Relaxed structures: C2/m NbAs2(001) on Fm-3m Li2Se(110)

6 cells of NbAs2(001) on 4 of Li2Se(110), with [010] along [1-1-1]; the film is strained by +3.9% and +1.0% in the plane and −1.6% along its normal. The learned potential PET-MAD placed the film on the substrate, for up to three pairs of terminations. DFT then relaxed up to 6 Å on each side of the interface, with the rest of the substrate held and the rest of the film rigid, and the same atoms of each slab alone.

The interface (48 As, 72 Li, 24 Nb and 36 Se atoms), relaxed in r2SCAN+rVV10:
180
Lattice="8.4201 5.9539 0 -8.4201 5.9539 0 0 0 44.8" pbc="T T F"
Se -8.416 5.953 7.108
Se -4.207 5.953 7.108
Se 0.004 5.953 7.108
Se 4.214 5.953 7.108
Li -6.311 4.629 7.206
Li -2.101 4.629 7.206
Li 2.109 4.629 7.206
Li 6.319 4.629 7.206
Li -6.313 7.276 7.212
Li -2.103 7.276 7.212
Li 2.107 7.276 7.212
Li 6.317 7.276 7.212
Li 0 1.465 9.191
Se -2.102 2.977 9.152
Se 2.108 2.977 9.152
Li -4.21 4.489 9.194
Li 0.001 4.489 9.194
Li 4.21 4.489 9.194
Li -4.211 7.419 9.191
Li 0 7.419 9.191
Li 4.21 7.419 9.191
Se -2.102 8.931 9.152
Se 2.108 8.931 9.152
Li 0.001 10.443 9.194
Se 0.001 0 11.304
Li -6.311 4.47 11.288
Li -2.101 4.47 11.288
Li 2.109 4.47 11.288
Li 6.319 4.47 11.288
Se -4.209 5.954 11.304
Se 0.001 5.954 11.304
Se 4.211 5.954 11.304
Li -6.315 7.441 11.287
Li -2.105 7.441 11.287
Li 2.105 7.441 11.287
Li 6.315 7.441 11.287
Li 0 1.489 13.382
Se -2.105 2.977 13.382
Se 2.105 2.977 13.382
Li -4.21 4.465 13.382
Li 0 4.465 13.382
Li 4.21 4.465 13.382
Li -4.21 7.442 13.382
Li 0 7.442 13.382
Li 4.21 7.442 13.382
Se -2.105 8.931 13.382
Se 2.105 8.931 13.382
Li 0 10.419 13.382
Se 0 0 15.487
Li -2.105 1.488 15.487
Li 2.105 1.488 15.487
Li -6.315 4.465 15.487
Li -2.105 4.465 15.487
Li 2.105 4.465 15.487
Li 6.315 4.465 15.487
Se -4.21 5.954 15.487
Se 0 5.954 15.487
Se 4.21 5.954 15.487
Li -2.105 7.442 15.487
Li 2.105 7.442 15.487
Li 0 1.489 17.592
Se -2.105 2.977 17.592
Se 2.105 2.977 17.592
Li -4.21 4.465 17.592
Li 0 4.465 17.592
Li 4.21 4.465 17.592
Li -4.21 7.442 17.592
Li 0 7.442 17.592
Li 4.21 7.442 17.592
Se -2.105 8.931 17.592
Se 2.105 8.931 17.592
Li 0 10.419 17.592
Se -4.217 5.928 19.648
Li -2.098 4.478 19.681
Li 2.127 4.455 19.68
Li 6.304 4.484 19.681
Se 0.019 5.964 19.662
Se 4.205 5.96 19.735
Li -6.321 7.432 19.667
Li -2.097 7.418 19.652
Li 6.302 7.439 19.686
Li 2.125 7.453 19.736
Li 2.099 10.397 19.719
Se 0.002 11.901 19.699
Li -0.025 1.622 21.723
Se 2.114 2.959 21.727
Li -4.229 4.359 21.692
Li 0.071 4.502 21.744
Li -4.211 7.411 21.661
Li 0.003 7.574 21.661
Se -2.088 8.939 21.722
Se -2.136 2.983 21.762
Li 4.24 7.389 21.834
Li 0.045 10.493 21.787
Li 4.198 4.36 21.852
Se 2.112 8.914 22.016
Se -0.169 6.201 23.647
Li -1.989 4.58 23.708
Se -4.157 5.78 23.693
Li -1.83 10.231 23.809
Se -0.206 0.503 23.93
Li 2.442 1.764 23.903
Li -2.355 7.534 23.881
Li 2.237 6.84 23.964
Li -2.382 1.813 24.08
Se 4.45 5.488 24.101
Li -6.547 4.866 24.188
Li 0.968 4.323 24.747
Nb 3.58 3.849 26.131
Nb 0.641 1.699 26.238
Nb -3.685 4.887 26.164
Nb 6.411 5.778 26.166
Nb -0.653 6.767 26.248
As -2.281 9.053 26.281
As -1.058 4.098 26.384
As 4.726 8.147 26.421
Nb 2.186 8.767 26.377
As 1.952 6.082 26.572
As -5.173 7.157 26.559
As 0.572 10.956 26.678
As 1.82 3.256 28.079
As 4.654 5.213 28.107
As -2.416 6.188 28.113
As -1.008 1.206 28.177
As 0.413 8.171 28.206
As -5.159 4.243 28.257
Nb -2.585 3.5 28.61
Nb 0.212 5.502 28.627
Nb 3.041 7.481 28.641
Nb -4.012 8.484 28.62
Nb -1.208 10.42 28.625
Nb -6.77 6.512 28.685
As -0.68 3.775 30.503
As 2.124 5.753 30.524
As -4.866 6.773 30.528
As 4.961 7.75 30.519
As -2.099 8.724 30.51
As 0.711 10.72 30.518
As 0.773 1.742 30.9
As 3.58 3.727 30.9
As -3.437 4.719 30.9
As 6.386 5.712 30.9
As -0.631 6.704 30.9
As 2.176 8.689 30.9
Nb 2.686 1.998 32.742
Nb 5.493 3.982 32.742
Nb -1.524 4.975 32.742
Nb 8.299 5.967 32.742
Nb 1.283 6.959 32.742
Nb 4.089 8.944 32.742
As -1.718 2.274 33.275
As 1.088 4.258 33.275
As -5.928 5.251 33.275
As 3.895 6.243 33.275
As -3.122 7.235 33.275
As -0.315 9.22 33.275
As 1.031 1.363 34.855
As 3.838 3.347 34.855
As -3.179 4.34 34.855
As 6.645 5.332 34.855
As -0.372 6.324 34.855
As 2.434 8.309 34.855
Nb -0.571 3.628 35.319
Nb 2.236 5.613 35.319
Nb -4.781 6.605 35.319
Nb 5.043 7.597 35.319
Nb -1.974 8.589 35.319
Nb 0.832 10.574 35.319
As -1.518 1.993 37.362
As 1.288 3.978 37.362
As -5.728 4.97 37.362
As 4.095 5.962 37.362
As -2.922 6.955 37.362
As -0.115 8.939 37.362
As -1.092 4.37 37.78
As 1.715 6.354 37.78
As -5.302 7.347 37.78
As 4.521 8.339 37.78
As -2.495 9.331 37.78
As 0.311 11.316 37.78

The strained slab of C2/m NbAs2(001) alone (48 As and 24 Nb atoms), relaxed in r2SCAN+rVV10:
72
Lattice="8.4201 5.9539 0 -8.4201 5.9539 0 0 0 25.6" pbc="T T F"
As -1.343 4.734 7.079
As 1.463 6.718 7.079
As -5.553 7.711 7.079
As 4.27 8.703 7.079
As -2.747 9.695 7.079
As 0.06 11.68 7.079
Nb 0.162 2.613 7.425
Nb 2.969 4.597 7.425
Nb -4.048 5.59 7.425
Nb 5.775 6.582 7.425
Nb -1.242 7.574 7.425
Nb 1.565 9.559 7.425
As -0.996 1.273 9.223
As 1.811 3.258 9.223
As -5.206 4.25 9.223
As 4.617 5.242 9.223
As -2.399 6.235 9.223
As 0.407 8.219 9.223
Nb -2.555 3.474 9.328
Nb 0.252 5.459 9.328
Nb -6.765 6.451 9.328
Nb 3.058 7.443 9.328
Nb -3.958 8.436 9.328
Nb -1.151 10.42 9.328
As -0.698 3.825 11.242
As 2.109 5.809 11.242
As -4.907 6.802 11.242
As 4.916 7.794 11.242
As -2.101 8.786 11.242
As 0.706 10.771 11.242
As 0.775 1.758 11.657
As 3.581 3.743 11.657
As -3.436 4.735 11.657
As 6.388 5.727 11.657
As -0.629 6.72 11.657
As 2.178 8.704 11.657
Nb 2.688 2.013 13.499
Nb 5.494 3.998 13.499
Nb -1.522 4.99 13.499
Nb 8.301 5.983 13.499
Nb 1.284 6.975 13.499
Nb 4.091 8.96 13.499
As -1.717 2.289 14.032
As 1.09 4.274 14.032
As -5.927 5.266 14.032
As 3.897 6.259 14.032
As -3.12 7.251 14.032
As -0.313 9.236 14.032
As 1.033 1.378 15.613
As 3.84 3.363 15.613
As -3.177 4.355 15.613
As 6.646 5.348 15.613
As -0.37 6.34 15.613
As 2.436 8.325 15.613
Nb -0.569 3.644 16.076
Nb 2.238 5.628 16.076
Nb -4.779 6.621 16.076
Nb 5.044 7.613 16.076
Nb -1.973 8.605 16.076
Nb 0.834 10.59 16.076
As -1.517 2.009 18.12
As 1.29 3.993 18.12
As -5.727 4.986 18.12
As 4.097 5.978 18.12
As -2.92 6.97 18.12
As -0.113 8.955 18.12
As -1.09 4.385 18.537
As 1.716 6.37 18.537
As -5.3 7.362 18.537
As 4.523 8.355 18.537
As -2.494 9.347 18.537
As 0.313 11.332 18.537

The interface (48 As, 72 Li, 24 Nb and 36 Se atoms), relaxed in r2SCAN+rVV10:
180
Lattice="8.4201 5.9539 0 -8.4201 5.9539 0 0 0 44.8" pbc="T T F"
Se -8.416 5.953 6.986
Se -4.207 5.953 6.986
Se 0.004 5.953 6.986
Se 4.214 5.953 6.986
Li -6.311 4.629 7.084
Li -2.101 4.629 7.084
Li 2.109 4.629 7.084
Li 6.319 4.629 7.084
Li -6.313 7.276 7.09
Li -2.103 7.276 7.09
Li 2.107 7.276 7.09
Li 6.317 7.276 7.09
Se -2.102 2.977 9.029
Se 2.108 2.977 9.029
Se -2.102 8.931 9.029
Se 2.108 8.931 9.029
Li 0 1.465 9.069
Li -4.21 4.489 9.072
Li 0.001 4.489 9.072
Li 4.21 4.489 9.072
Li -4.211 7.419 9.069
Li 0 7.419 9.069
Li 4.21 7.419 9.069
Li 0.001 10.443 9.072
Se 0.001 0 11.182
Li -6.311 4.47 11.166
Li -2.101 4.47 11.166
Li 2.109 4.47 11.166
Li 6.319 4.47 11.166
Se -4.209 5.954 11.182
Se 0.001 5.954 11.182
Se 4.211 5.954 11.182
Li -6.315 7.441 11.165
Li -2.105 7.441 11.165
Li 2.105 7.441 11.165
Li 6.315 7.441 11.165
Li 0 1.489 13.26
Se -2.105 2.977 13.26
Se 2.105 2.977 13.26
Li -4.21 4.465 13.26
Li 0 4.465 13.26
Li 4.21 4.465 13.26
Li -4.21 7.442 13.26
Li 0 7.442 13.26
Li 4.21 7.442 13.26
Se -2.105 8.931 13.26
Se 2.105 8.931 13.26
Li 0 10.419 13.26
Se 0 0 15.365
Li -2.105 1.488 15.365
Li 2.105 1.488 15.365
Li -6.315 4.465 15.365
Li -2.105 4.465 15.365
Li 2.105 4.465 15.365
Li 6.315 4.465 15.365
Se -4.21 5.954 15.365
Se 0 5.954 15.365
Se 4.21 5.954 15.365
Li -2.105 7.442 15.365
Li 2.105 7.442 15.365
Li 0 1.489 17.47
Se -2.105 2.977 17.47
Se 2.105 2.977 17.47
Li -4.21 4.465 17.47
Li 0 4.465 17.47
Li 4.21 4.465 17.47
Li -4.21 7.442 17.47
Li 0 7.442 17.47
Li 4.21 7.442 17.47
Se -2.105 8.931 17.47
Se 2.105 8.931 17.47
Li 0 10.419 17.47
Li 6.32 7.426 19.534
Li -2.129 4.48 19.552
Li 2.1 4.462 19.57
Se 4.206 5.946 19.551
Se -4.224 5.952 19.615
Se -0.018 5.953 19.555
Li -6.286 7.44 19.596
Li 2.084 7.423 19.551
Li -2.155 7.459 19.604
Li -2.093 10.407 19.604
Li 2.09 10.411 19.568
Se 0.002 11.9 19.573
Li 0.009 1.53 21.628
Se -2.13 2.978 21.559
Li 0.018 4.405 21.648
Li 4.22 4.444 21.577
Li -0.097 7.509 21.559
Li 4.202 7.515 21.578
Se 2.152 2.976 21.709
Li -4.337 4.443 21.728
Se 2.044 8.896 21.653
Li -0.003 10.389 21.693
Li -4.171 7.387 21.817
Se -2.139 8.947 21.807
Li 1.904 7.118 23.374
Li -2.29 4.515 23.549
Li -2.056 1.483 23.636
Se -0.254 5.932 23.6
Li -6.277 7.281 23.634
Se -0.028 0.023 23.687
Se 4.239 6.074 23.681
Li 2.87 4.041 24
Se -4.37 5.787 23.982
Li 2.073 10.073 24.119
Li 6.215 4.415 24.187
Li -2.249 7.362 24.188
As 0.799 4.561 25.323
As -2.428 3.093 25.515
As 3.076 7.414 25.54
As -4.056 8.71 25.615
As -0.119 9.023 25.624
As 1.023 0.989 25.969
Nb -4.848 6.611 27.053
Nb -0.569 3.369 27.164
Nb 2.251 5.505 27.199
Nb -2.131 8.537 27.198
Nb 5.047 7.54 27.252
Nb 0.781 10.62 27.376
As -5.034 3.917 27.719
As -2.249 5.857 27.705
As 2.031 2.815 27.842
As 4.826 4.853 27.793
As 0.651 7.714 27.764
As -0.871 0.829 27.932
As 0.447 5.027 29.181
As -3.782 7.967 29.225
As -2.35 3.062 29.252
As -6.48 6.067 29.298
As 3.26 7.013 29.265
As -0.973 9.964 29.254
Nb 3.078 4.329 29.84
Nb -3.952 5.337 29.799
Nb -1.183 7.288 29.791
Nb 1.69 9.324 29.798
Nb 0.243 2.349 29.869
Nb 5.842 6.308 29.91
As -0.644 0.627 31.68
As 2.162 2.611 31.68
As -4.854 3.604 31.68
As 4.969 4.596 31.68
As -2.048 5.588 31.68
As 0.759 7.573 31.68
As -0.637 3.627 32.044
As 2.17 5.611 32.044
As -4.847 6.604 32.044
As 4.977 7.596 32.044
As -2.04 8.588 32.044
As 0.767 10.573 32.044
Nb -1.523 1.896 33.876
Nb 1.284 3.88 33.876
Nb -5.733 4.873 33.876
Nb 4.09 5.865 33.876
Nb -2.926 6.857 33.876
Nb -0.12 8.842 33.876
As 1.088 1.183 34.428
As 3.895 3.168 34.428
As -3.122 4.16 34.428
As 6.702 5.152 34.428
As -0.315 6.145 34.428
As 2.492 8.129 34.428
As -0.378 3.252 36.018
As 2.429 5.236 36.018
As -4.588 6.229 36.018
As 5.236 7.221 36.018
As -1.781 8.213 36.018
As 1.026 10.198 36.018
Nb -0.576 0.557 36.489
Nb 2.231 2.542 36.489
Nb -4.786 3.534 36.489
Nb 5.037 4.527 36.489
Nb -1.98 5.519 36.489
Nb 0.827 7.503 36.489
As -2.562 3.371 37.91
As 0.245 5.355 37.91
As -6.772 6.348 37.91
As 3.052 7.34 37.91
As -3.965 8.332 37.91
As -1.158 10.317 37.91

The strained slab of C2/m NbAs2(001) alone (48 As and 24 Nb atoms), relaxed in r2SCAN+rVV10:
72
Lattice="8.4201 5.9539 0 -8.4201 5.9539 0 0 0 25.6" pbc="T T F"
As 0.27 5.153 6.6
As -3.938 8.128 6.599
As 4.186 5.846 6.831
As -0.024 8.824 6.831
As -3.059 3.696 6.981
As -7.267 6.673 6.98
Nb 2.063 5.414 8.268
Nb -2.147 8.391 8.268
Nb -0.726 3.644 8.36
Nb -4.936 6.62 8.359
Nb 4.945 7.613 8.462
Nb 0.735 10.591 8.463
As -0.852 0.99 8.83
As -5.062 3.967 8.83
As 1.903 2.86 8.949
As -2.307 5.837 8.95
As 4.846 4.679 8.995
As 0.636 7.656 8.994
As 0.391 5.001 10.402
As 3.221 6.986 10.381
As -3.819 7.978 10.401
As -0.99 9.963 10.381
As -2.322 2.999 10.496
As -6.532 5.976 10.497
Nb 0.232 2.318 10.996
Nb 2.995 4.33 10.974
Nb -3.978 5.294 10.996
Nb 5.855 6.275 10.986
Nb -1.216 7.307 10.975
Nb 1.646 9.252 10.986
As -0.669 0.586 12.825
As 2.138 2.571 12.825
As -4.879 3.563 12.825
As 4.945 4.555 12.825
As -2.072 5.548 12.825
As 0.735 7.532 12.825
As -0.661 3.586 13.19
As 2.146 5.571 13.19
As -4.871 6.563 13.19
As 4.952 7.555 13.19
As -2.064 8.547 13.19
As 0.742 10.532 13.19
Nb -1.548 1.855 15.022
Nb 1.259 3.84 15.022
Nb -5.758 4.832 15.022
Nb 4.066 5.824 15.022
Nb -2.951 6.817 15.022
Nb -0.144 8.801 15.022
As 1.064 1.142 15.574
As 3.87 3.127 15.574
As -3.146 4.119 15.574
As 6.677 5.112 15.574
As -0.339 6.104 15.574
As 2.467 8.089 15.574
As -0.402 3.211 17.163
As 2.404 5.196 17.163
As -4.612 6.188 17.163
As 5.211 7.18 17.163
As -1.806 8.173 17.163
As 1.001 10.157 17.163
Nb -0.601 0.516 17.635
Nb 2.206 2.501 17.635
Nb -4.811 3.493 17.635
Nb 5.013 4.486 17.635
Nb -2.004 5.478 17.635
Nb 0.803 7.463 17.635
As -2.586 3.33 19.056
As 0.221 5.315 19.056
As -6.796 6.307 19.056
As 3.027 7.299 19.056
As -3.989 8.292 19.056
As -1.183 10.276 19.056

The interface (48 As, 72 Li, 24 Nb and 36 Se atoms), relaxed in r2SCAN+rVV10:
180
Lattice="8.4201 5.9539 0 -8.4201 5.9539 0 0 0 44.8" pbc="T T F"
Se -8.416 5.953 7.199
Se -4.207 5.953 7.199
Se 0.004 5.953 7.199
Se 4.214 5.953 7.199
Li -6.311 4.629 7.297
Li -2.101 4.629 7.297
Li 2.109 4.629 7.297
Li 6.319 4.629 7.297
Li -6.313 7.276 7.303
Li -2.103 7.276 7.303
Li 2.107 7.276 7.303
Li 6.317 7.276 7.303
Se -2.102 2.977 9.242
Se 2.108 2.977 9.242
Se -2.102 8.931 9.242
Se 2.108 8.931 9.242
Li 0 1.465 9.281
Li -4.21 4.489 9.285
Li 0.001 4.489 9.285
Li 4.21 4.489 9.285
Li -4.211 7.419 9.281
Li 0 7.419 9.281
Li 4.21 7.419 9.281
Li 0.001 10.443 9.285
Se 0.001 0 11.395
Li -6.311 4.47 11.379
Li -2.101 4.47 11.379
Li 2.109 4.47 11.379
Li 6.319 4.47 11.379
Se -4.209 5.954 11.395
Se 0.001 5.954 11.395
Se 4.211 5.954 11.395
Li -6.315 7.441 11.378
Li -2.105 7.441 11.378
Li 2.105 7.441 11.378
Li 6.315 7.441 11.378
Li 0 1.489 13.473
Se -2.105 2.977 13.473
Se 2.105 2.977 13.473
Li -4.21 4.465 13.473
Li 0 4.465 13.473
Li 4.21 4.465 13.473
Li -4.21 7.442 13.473
Li 0 7.442 13.473
Li 4.21 7.442 13.473
Se -2.105 8.931 13.473
Se 2.105 8.931 13.473
Li 0 10.419 13.473
Se 0 0 15.578
Li -2.105 1.488 15.578
Li 2.105 1.488 15.578
Li -6.315 4.465 15.578
Li -2.105 4.465 15.578
Li 2.105 4.465 15.578
Li 6.315 4.465 15.578
Se -4.21 5.954 15.578
Se 0 5.954 15.578
Se 4.21 5.954 15.578
Li -2.105 7.442 15.578
Li 2.105 7.442 15.578
Li 0 1.489 17.683
Se -2.105 2.977 17.683
Se 2.105 2.977 17.683
Li -4.21 4.465 17.683
Li 0 4.465 17.683
Li 4.21 4.465 17.683
Li -4.21 7.442 17.683
Li 0 7.442 17.683
Li 4.21 7.442 17.683
Se -2.105 8.931 17.683
Se 2.105 8.931 17.683
Li 0 10.419 17.683
Se 8.406 5.948 19.715
Se -0.019 5.958 19.716
Li -2.133 4.464 19.775
Li 2.093 4.464 19.79
Li 6.292 4.47 19.801
Se 4.183 5.947 19.841
Se -4.219 5.956 19.836
Li -6.33 7.429 19.776
Li 2.089 7.443 19.788
Li 6.287 7.421 19.781
Li -2.116 7.457 19.803
Li 2.094 10.418 19.804
Li -0.001 1.504 21.781
Li -0.067 4.454 21.763
Li -0.035 7.485 21.792
Li -0.044 10.45 21.831
Se -2.179 2.929 21.898
Se 2.072 2.954 21.878
Li -4.204 4.412 21.9
Li 4.104 7.453 21.9
Li -4.211 7.551 21.864
Se -2.131 8.989 21.928
Li 4.155 4.4 21.97
Se 2.093 8.929 21.953
Se 0.003 0.074 23.738
Se -0.108 5.972 23.677
Li -6.392 4.655 23.836
Li 6.332 7.254 23.81
Li 1.78 4.471 23.863
Li -1.982 4.438 24.035
Se -4.089 6.059 24.009
Li -1.98 7.506 24.027
Li 1.976 1.514 24.149
Se 3.987 5.705 24.221
Li 1.9 7.384 24.189
Li -1.914 10.424 24.258
As -2.556 1.946 26.209
As 1.016 3.54 26.276
As -0.853 8.722 26.27
As 2.248 10.243 26.38
As 3.237 4.827 26.524
As -4.117 5.675 26.479
As -1.989 4.245 26.797
As -3.309 8.943 26.756
As 0.812 6.31 26.921
As -6.319 7.259 26.878
As -0.78 11.148 26.916
As 3.575 8.226 26.97
Nb -0.047 4.511 28.59
Nb -7.149 5.444 28.609
Nb 2.735 6.445 28.649
Nb -4.304 7.39 28.607
Nb -2.914 2.555 28.724
Nb -1.526 9.435 28.713
As -0.306 1.783 29.219
As -1.696 6.715 29.23
As 1.097 8.705 29.25
As 2.552 3.742 29.259
As -4.497 4.75 29.293
As 5.324 5.761 29.251
As -1.811 3.975 30.721
As 0.984 5.937 30.69
As -6.064 6.928 30.678
As 3.783 7.924 30.742
As -3.259 8.889 30.712
As -0.425 10.898 30.712
Nb 0.77 3.249 31.287
Nb 3.577 5.234 31.287
Nb -3.44 6.226 31.287
Nb 6.383 7.218 31.287
Nb -0.633 8.211 31.287
Nb 2.173 10.195 31.287
As -0.127 1.522 33.131
As 2.68 3.507 33.131
As -4.337 4.499 33.131
As 5.487 5.492 33.131
As -1.53 6.484 33.131
As 1.277 8.469 33.131
As -2.893 2.459 33.528
As -0.087 4.443 33.528
As -7.103 5.436 33.528
As 2.72 6.428 33.528
As -4.296 7.42 33.528
As -1.49 9.405 33.528
Nb -1.007 2.77 35.437
Nb 1.8 4.755 35.437
Nb -5.217 5.747 35.437
Nb 4.607 6.74 35.437
Nb -2.41 7.732 35.437
Nb 0.397 9.717 35.437
As 1.654 1.989 35.587
As 4.461 3.973 35.587
As -2.556 4.965 35.587
As 7.267 5.958 35.587
As 0.251 6.95 35.587
As 3.057 8.935 35.587
Nb 0.357 0.852 37.454
Nb 3.163 2.837 37.454
Nb -3.853 3.829 37.454
Nb 5.97 4.821 37.454
Nb -1.047 5.814 37.454
Nb 1.76 7.798 37.454
As -2.329 1.658 37.72
As 0.478 3.642 37.72
As -6.539 4.635 37.72
As 3.285 5.627 37.72
As -3.732 6.619 37.72
As -0.925 8.604 37.72

The strained slab of C2/m NbAs2(001) alone (48 As and 24 Nb atoms), relaxed in r2SCAN+rVV10:
72
Lattice="8.4201 5.9539 0 -8.4201 5.9539 0 0 0 25.6" pbc="T T F"
As 0.285 3.756 7.043
As 3.09 5.74 7.043
As -3.926 6.733 7.043
As 5.897 7.725 7.043
As -1.12 8.717 7.043
As 1.688 10.702 7.043
As -2.107 4.159 7.556
As 0.7 6.144 7.555
As -6.317 7.136 7.555
As 3.507 8.128 7.555
As -3.511 9.12 7.555
As -0.703 11.105 7.556
Nb -3.007 2.457 9.495
Nb -0.2 4.441 9.495
Nb -7.217 5.434 9.495
Nb 2.606 6.426 9.495
Nb -4.41 7.418 9.495
Nb -1.604 9.403 9.495
As -0.393 1.738 10.026
As 2.414 3.723 10.025
As -4.603 4.715 10.025
As 5.22 5.707 10.026
As -1.796 6.699 10.026
As 1.01 8.684 10.026
As -1.92 3.891 11.55
As 0.887 5.876 11.551
As -6.13 6.868 11.551
As 3.693 7.86 11.551
As -3.324 8.853 11.551
As -0.517 10.837 11.55
Nb 0.687 3.188 12.095
Nb 3.494 5.173 12.095
Nb -3.523 6.165 12.095
Nb 6.301 7.157 12.095
Nb -0.716 8.15 12.095
Nb 2.091 10.134 12.095
As -0.209 1.461 13.938
As 2.597 3.446 13.938
As -4.42 4.438 13.938
As 5.404 5.431 13.938
As -1.613 6.423 13.938
As 1.194 8.408 13.938
As -2.976 2.398 14.335
As -0.169 4.382 14.335
As -7.186 5.375 14.335
As 2.638 6.367 14.335
As -4.379 7.359 14.335
As -1.572 9.344 14.335
Nb -1.089 2.709 16.244
Nb 1.717 4.694 16.244
Nb -5.299 5.686 16.244
Nb 4.524 6.678 16.244
Nb -2.493 7.671 16.244
Nb 0.314 9.655 16.244
As 1.571 1.928 16.395
As 4.378 3.912 16.395
As -2.639 4.904 16.395
As 7.185 5.897 16.395
As 0.168 6.889 16.395
As 2.975 8.874 16.395
Nb 0.274 0.791 18.261
Nb 3.081 2.776 18.261
Nb -3.936 3.768 18.261
Nb 5.887 4.76 18.261
Nb -1.129 5.753 18.261
Nb 1.677 7.737 18.261
As 0.395 3.581 18.528
As 3.202 5.566 18.528
As -3.815 6.558 18.528
As 6.009 7.551 18.528
As -1.008 8.543 18.528
As 1.799 10.527 18.528
